Relaxed structures from a DFT study of the reaction O-H* + InCl3 → O-InCl2* + HCl (first ligand exchange) on α-cristobalite SiO2(101) with 4.9 single silanols per nm²

They can include metastable forms, forms that only their symmetry keeps from distorting, and reference structures, such as a clean host or a free molecule. Many lattices were held, and may come from another functional. Learned potentials proposed many of the starting structures, and made any amorphous part.

A slab (2 Cl, 15 H, 1 In, 64 O and 32 Si atoms), relaxed in r2SCAN+rVV10 with the first 40 atoms held:
114
Lattice="12.8567 0 0 -2.0524 12.6918 0 0 0 25" pbc="T T F"
H 7.08 2.814 6
H 3.353 5.987 6
H -0.375 9.16 6
H 8.755 12.333 6
H 1.73 0.184 6.474
H 10.859 3.357 6.474
H 7.132 6.53 6.474
H 3.405 9.703 6.474
O 5.86 1.102 7.332
O 2.133 4.275 7.332
O 11.262 7.448 7.332
O 7.535 10.621 7.332
Si 6.589 2.542 7.355
Si 2.862 5.715 7.355
Si -0.866 8.888 7.355
Si 8.264 12.061 7.355
Si 2.254 0.295 7.843
O 9.267 0.518 7.774
Si 11.383 3.467 7.843
O 5.539 3.691 7.774
Si 7.656 6.64 7.843
O 1.812 6.864 7.774
Si 3.929 9.813 7.843
O 10.941 10.037 7.774
O 0 2.816 7.898
O 9.129 5.989 7.898
O 5.402 9.162 7.898
O 1.675 12.335 7.898
Si 5.232 0.017 8.345
O 2.383 1.84 8.29
Si 1.505 3.19 8.345
O 11.512 5.013 8.29
Si 10.634 6.363 8.345
O 7.785 8.186 8.29
Si 6.907 9.536 8.345
O 4.058 11.358 8.29
O 7.806 2.577 8.414
O 4.078 5.75 8.414
O 0.351 8.923 8.414
O 9.481 12.096 8.414
Si 9.107 1.719 8.854
O 10.408 2.675 8.867
Si 5.379 4.895 8.856
O 6.682 5.848 8.865
Si 1.65 8.066 8.853
O 2.955 9.02 8.865
Si 10.778 11.236 8.853
O -0.775 12.192 8.865
O 5.226 0.631 9.848
O 1.515 3.84 9.817
O 10.652 7.007 9.823
O 6.972 10.183 9.815
O 1.45 7.491 10.349
O 10.561 10.651 10.341
O 8.921 1.145 10.357
O 5.192 4.35 10.367
O 0.077 2.157 11.236
O 9.212 5.325 11.234
O 5.466 8.502 11.163
Si 6.27 9.905 11.227
Si 4.544 0.401 11.297
Si 0.842 3.587 11.256
Si 9.981 6.754 11.263
O 1.683 11.695 11.28
O 5.238 11.118 11.52
O -0.189 4.787 11.588
O 8.946 7.95 11.597
O 3.593 1.647 11.671
Si 9.402 1.349 11.892
Si 5.661 4.565 11.905
Si 1.919 7.708 11.886
Si 11.047 10.844 11.876
O 3.402 7.106 12.112
O -0.353 10.197 12.093
O 10.872 0.751 12.152
O 7.13 3.95 12.153
O -1.674 12.412 12.245
O 9.481 2.907 12.293
O 5.782 6.131 12.301
Si 4.941 7.506 12.34
O 2.038 9.269 12.272
O 5.73 0.361 12.424
Si 12.43 1.111 12.379
O 2.009 3.634 12.367
Si 8.682 4.307 12.389
O 11.139 6.787 12.391
O 7.387 9.93 12.393
Si 1.172 10.637 12.422
Si -0.4 5.912 12.74
Si 8.72 9.071 12.749
Si 5.034 12.227 12.665
O 8.344 0.523 12.82
Si 3.329 2.801 12.789
O 0.88 6.897 12.826
O 9.978 10.08 12.826
O 4.609 3.791 12.854
O -0.18 1.789 13.837
O 8.924 5.009 13.839
O 5.168 8.306 13.753
O 1.36 11.287 13.866
H 5.079 10.432 14.063
O 4.756 11.356 14.072
H 0.727 1.746 14.179
O 2.923 2.185 14.226
H 9.83 4.958 14.181
O -0.763 5.194 14.156
H 6.015 8.145 14.195
O 8.367 8.352 14.165
H 8.745 7.481 14.332
H -0.332 4.357 14.362
H 3.589 1.774 14.803
In 2.819 11.383 15.231
Cl 5.059 0.852 16.114
Cl 3.231 9.527 16.542

A slab (2 Cl, 15 H, 1 In, 64 O and 32 Si atoms), relaxed in r2SCAN+rVV10 with the first 40 atoms held:
114
Lattice="12.8567 0 0 -2.0524 12.6918 0 0 0 25" pbc="T T F"
H 7.08 2.814 6
H 3.353 5.987 6
H -0.375 9.16 6
H 8.755 12.333 6
H 1.73 0.184 6.474
H 10.859 3.357 6.474
H 7.132 6.53 6.474
H 3.405 9.703 6.474
O 5.86 1.102 7.332
O 2.133 4.275 7.332
O 11.262 7.448 7.332
O 7.535 10.621 7.332
Si 6.589 2.542 7.355
Si 2.862 5.715 7.355
Si -0.866 8.888 7.355
Si 8.264 12.061 7.355
Si 2.254 0.295 7.843
O 9.267 0.518 7.774
Si 11.383 3.467 7.843
O 5.539 3.691 7.774
Si 7.656 6.64 7.843
O 1.812 6.864 7.774
Si 3.929 9.813 7.843
O 10.941 10.037 7.774
O 0 2.816 7.898
O 9.129 5.989 7.898
O 5.402 9.162 7.898
O 1.675 12.335 7.898
Si 5.232 0.017 8.345
O 2.383 1.84 8.29
Si 1.505 3.19 8.345
O 11.512 5.013 8.29
Si 10.634 6.363 8.345
O 7.785 8.186 8.29
Si 6.907 9.536 8.345
O 4.058 11.358 8.29
O 7.806 2.577 8.414
O 4.078 5.75 8.414
O 0.351 8.923 8.414
O 9.481 12.096 8.414
Si 9.107 1.719 8.855
O 10.408 2.677 8.863
Si 5.379 4.892 8.85
O 6.679 5.851 8.867
Si 1.654 8.067 8.858
O 2.956 9.023 8.866
Si 10.774 11.237 8.852
O -0.774 12.186 8.867
O 5.258 0.64 9.832
O 1.519 3.829 9.827
O 10.67 7.01 9.819
O 6.918 10.185 9.818
O 10.516 10.662 10.339
O 8.922 1.151 10.353
O 5.184 4.321 10.351
O 1.504 7.506 10.372
O 9.17 5.359 11.21
Si 9.967 6.768 11.244
Si 4.582 0.431 11.281
O 0.072 2.163 11.254
Si 0.847 3.587 11.272
O 5.41 8.583 11.255
Si 6.225 9.997 11.254
O 1.667 11.748 11.261
O 8.945 7.984 11.539
O 3.595 1.68 11.57
O -0.168 4.804 11.598
O 5.228 11.21 11.576
Si 9.376 1.378 11.895
Si 5.649 4.541 11.886
Si 1.903 7.753 11.926
Si 11.013 10.85 11.868
O -0.375 10.21 12.024
O 10.847 0.767 12.153
O 9.505 2.952 12.249
O 7.121 3.954 12.153
O 5.758 6.127 12.224
O 3.383 7.179 12.275
O 2.007 9.322 12.287
O -1.707 12.411 12.262
O 5.718 0.425 12.425
Si 12.4 1.118 12.389
O 2.007 3.623 12.401
Si 8.674 4.326 12.367
O 11.11 6.784 12.388
Si 4.946 7.501 12.356
O 7.388 9.968 12.378
Si 1.134 10.684 12.361
Si 3.337 2.764 12.745
Si -0.417 5.927 12.742
Si 8.697 9.08 12.706
O 8.307 0.628 12.833
O 4.588 3.792 12.846
O 0.84 6.944 12.834
O 9.979 10.055 12.838
Si 5.009 12.276 12.803
O 8.91 5.039 13.816
O 5.373 8.144 13.849
O 1.271 11.415 13.804
O -0.208 1.793 13.85
H 6.34 8.059 14.04
O 3.004 2.009 14.147
O 8.256 8.292 14.071
H 0.698 1.74 14.187
H 9.808 4.973 14.173
O -0.772 5.21 14.159
O 4.84 11.53 14.192
H 3.394 1.136 14.285
H 8.693 7.457 14.285
H -0.364 4.358 14.352
H 1.522 10.845 14.55
In 4.726 9.825 15.213
Cl 2.523 9.181 15.698
Cl 6.367 9.481 16.8

A slab (2 Cl, 15 H, 1 In, 64 O and 32 Si atoms), relaxed in r2SCAN+rVV10 with the first 40 atoms held:
114
Lattice="12.8567 0 0 -2.0524 12.6918 0 0 0 25" pbc="T T F"
H 7.08 2.814 6
H 3.353 5.987 6
H -0.375 9.16 6
H 8.755 12.333 6
H 1.73 0.184 6.474
H 10.859 3.357 6.474
H 7.132 6.53 6.474
H 3.405 9.703 6.474
O 5.86 1.102 7.332
O 2.133 4.275 7.332
O 11.262 7.448 7.332
O 7.535 10.621 7.332
Si 6.589 2.542 7.355
Si 2.862 5.715 7.355
Si -0.866 8.888 7.355
Si 8.264 12.061 7.355
Si 2.254 0.294 7.843
O 9.266 0.518 7.774
Si 11.383 3.467 7.843
O 5.539 3.691 7.774
Si 7.656 6.64 7.843
O 1.812 6.864 7.774
Si 3.929 9.813 7.843
O 10.942 10.037 7.774
O 0 2.816 7.898
O 9.129 5.989 7.898
O 5.402 9.162 7.898
O 1.675 12.335 7.898
Si 5.232 0.017 8.345
O 2.383 1.84 8.29
Si 1.505 3.19 8.345
O 11.512 5.013 8.29
Si 10.634 6.363 8.345
O 7.785 8.186 8.29
Si 6.907 9.536 8.345
O 4.058 11.358 8.29
O 7.806 2.577 8.414
O 4.078 5.75 8.414
O 0.351 8.923 8.414
O 9.48 12.096 8.414
Si 1.646 8.065 8.849
Si 9.108 1.72 8.854
O 10.409 2.675 8.867
Si 5.378 4.896 8.858
O 6.683 5.847 8.866
O 2.956 9.014 8.869
Si 10.779 11.238 8.85
O -0.773 12.192 8.866
O 5.243 0.628 9.849
O 1.531 3.84 9.817
O 10.649 7.009 9.822
O 6.986 10.15 9.832
O 1.401 7.482 10.334
O 10.559 10.655 10.335
O 8.927 1.148 10.358
O 5.183 4.363 10.374
O 0.096 2.14 11.213
O 9.23 5.315 11.234
O 5.509 8.464 11.213
O 1.737 11.641 11.249
Si 4.572 0.361 11.296
Si 0.864 3.566 11.255
Si 9.994 6.747 11.269
Si 6.32 9.864 11.263
O 5.289 11.084 11.549
O -0.169 4.757 11.599
O 8.962 7.936 11.627
O 3.601 1.583 11.693
Si 9.422 1.352 11.89
Si 5.658 4.551 11.915
Si 1.904 7.662 11.86
Si 11.069 10.848 11.861
O 3.38 7.02 12.01
O -0.332 10.183 12.043
O 10.892 0.748 12.14
O 7.135 3.946 12.129
O -1.636 12.413 12.234
O 9.492 2.907 12.301
Si 4.89 7.474 12.339
O 2.052 9.216 12.269
O 5.755 0.317 12.429
Si 12.452 1.103 12.365
O 2.032 3.59 12.368
Si 8.684 4.305 12.385
O 5.746 6.105 12.37
O 11.165 6.766 12.382
O 7.424 9.878 12.439
Si 1.194 10.594 12.384
Si -0.393 5.88 12.749
Si 5.076 12.211 12.67
O 8.369 0.523 12.82
Si 3.345 2.752 12.796
O 0.893 6.861 12.836
Si 8.787 9.053 12.798
O 10.008 10.108 12.823
O 4.629 3.733 12.855
O 5.013 8.346 13.716
O -0.163 1.791 13.82
O 8.878 5.01 13.838
O 1.373 11.254 13.828
H 5.208 10.465 14.106
O 4.817 11.362 14.099
H 0.739 1.737 14.173
O 2.941 2.15 14.243
H 9.782 5.041 14.184
O -0.758 5.163 14.163
H -0.381 4.293 14.337
H 8.45 7.436 14.302
O 8.676 8.371 14.255
H 4.487 8.121 14.497
H 3.59 1.702 14.808
In 2.85 11.277 15.167
Cl 4.971 0.657 16.241
Cl 3.274 9.266 16.277

A slab (2 Cl, 15 H, 1 In, 64 O and 32 Si atoms), relaxed in r2SCAN+rVV10 with the first 40 atoms held:
114
Lattice="12.8567 0 0 -2.0524 12.6918 0 0 0 25" pbc="T T F"
H 7.08 2.814 6
H 3.353 5.987 6
H -0.375 9.16 6
H 8.755 12.333 6
H 1.73 0.184 6.474
H 10.859 3.357 6.474
H 7.132 6.53 6.474
H 3.405 9.703 6.474
O 5.86 1.102 7.332
O 2.133 4.275 7.332
O 11.262 7.448 7.332
O 7.535 10.621 7.332
Si 6.589 2.542 7.355
Si 2.862 5.715 7.355
Si -0.866 8.888 7.355
Si 8.264 12.061 7.355
Si 2.254 0.295 7.843
O 9.267 0.518 7.774
Si 11.383 3.467 7.843
O 5.539 3.691 7.774
Si 7.656 6.64 7.843
O 1.812 6.864 7.774
Si 3.929 9.813 7.843
O 10.941 10.037 7.774
O 0 2.816 7.898
O 9.129 5.989 7.898
O 5.402 9.162 7.898
O 1.675 12.335 7.898
Si 5.232 0.017 8.345
O 2.383 1.84 8.29
Si 1.505 3.19 8.345
O 11.512 5.013 8.29
Si 10.634 6.363 8.345
O 7.785 8.186 8.29
Si 6.907 9.536 8.345
O 4.058 11.358 8.29
O 7.806 2.577 8.414
O 4.078 5.75 8.414
O 0.351 8.923 8.414
O 9.481 12.096 8.414
Si 9.107 1.719 8.855
O 10.408 2.677 8.863
Si 5.379 4.892 8.85
O 6.678 5.852 8.867
Si 1.655 8.067 8.857
O 2.956 9.023 8.866
Si 10.774 11.237 8.851
O -0.774 12.187 8.867
O 5.259 0.64 9.832
O 1.515 3.827 9.828
O 10.668 7.011 9.818
O 6.915 10.187 9.818
O 10.516 10.66 10.338
O 8.923 1.149 10.353
O 5.186 4.322 10.351
O 1.506 7.507 10.371
O 9.167 5.361 11.212
Si 9.963 6.771 11.243
Si 4.58 0.436 11.28
O 0.065 2.169 11.263
Si 0.844 3.59 11.274
O 5.407 8.586 11.254
Si 6.222 10 11.253
O 1.661 11.755 11.26
O 8.941 7.987 11.539
O 3.597 1.689 11.564
O -0.166 4.811 11.6
O 5.225 11.213 11.577
Si 9.374 1.378 11.895
Si 5.648 4.545 11.887
Si 1.903 7.758 11.925
Si 11.01 10.851 11.867
O -0.377 10.212 12.028
O 10.843 0.767 12.162
O 9.503 2.953 12.246
O 7.12 3.958 12.161
O 5.756 6.131 12.223
O 3.381 7.185 12.28
O 2.007 9.329 12.281
O -1.71 12.412 12.256
O 5.713 0.427 12.427
Si 12.397 1.119 12.394
O 2.005 3.625 12.403
Si 8.674 4.328 12.37
O 11.107 6.789 12.386
Si 4.945 7.504 12.357
O 7.385 9.972 12.377
Si 1.132 10.689 12.358
Si 3.337 2.767 12.744
Si -0.419 5.936 12.742
Si 8.693 9.084 12.705
O 8.302 0.631 12.833
O 4.586 3.798 12.846
O 0.837 6.954 12.833
O 9.976 10.057 12.838
Si 5.005 12.279 12.805
O 8.917 5.036 13.819
O 5.373 8.148 13.85
O 1.272 11.42 13.802
O -0.207 1.781 13.859
H 6.342 8.068 14.038
O 3.002 2.006 14.141
O 8.251 8.298 14.072
H 0.702 1.735 14.189
H 9.819 4.973 14.168
O -0.779 5.228 14.162
O 4.838 11.533 14.195
H 3.399 1.137 14.286
H 8.69 7.465 14.29
H -0.341 4.4 14.386
H 1.512 10.845 14.548
In 4.709 9.825 15.208
Cl 2.509 9.162 15.679
Cl 6.338 9.484 16.811
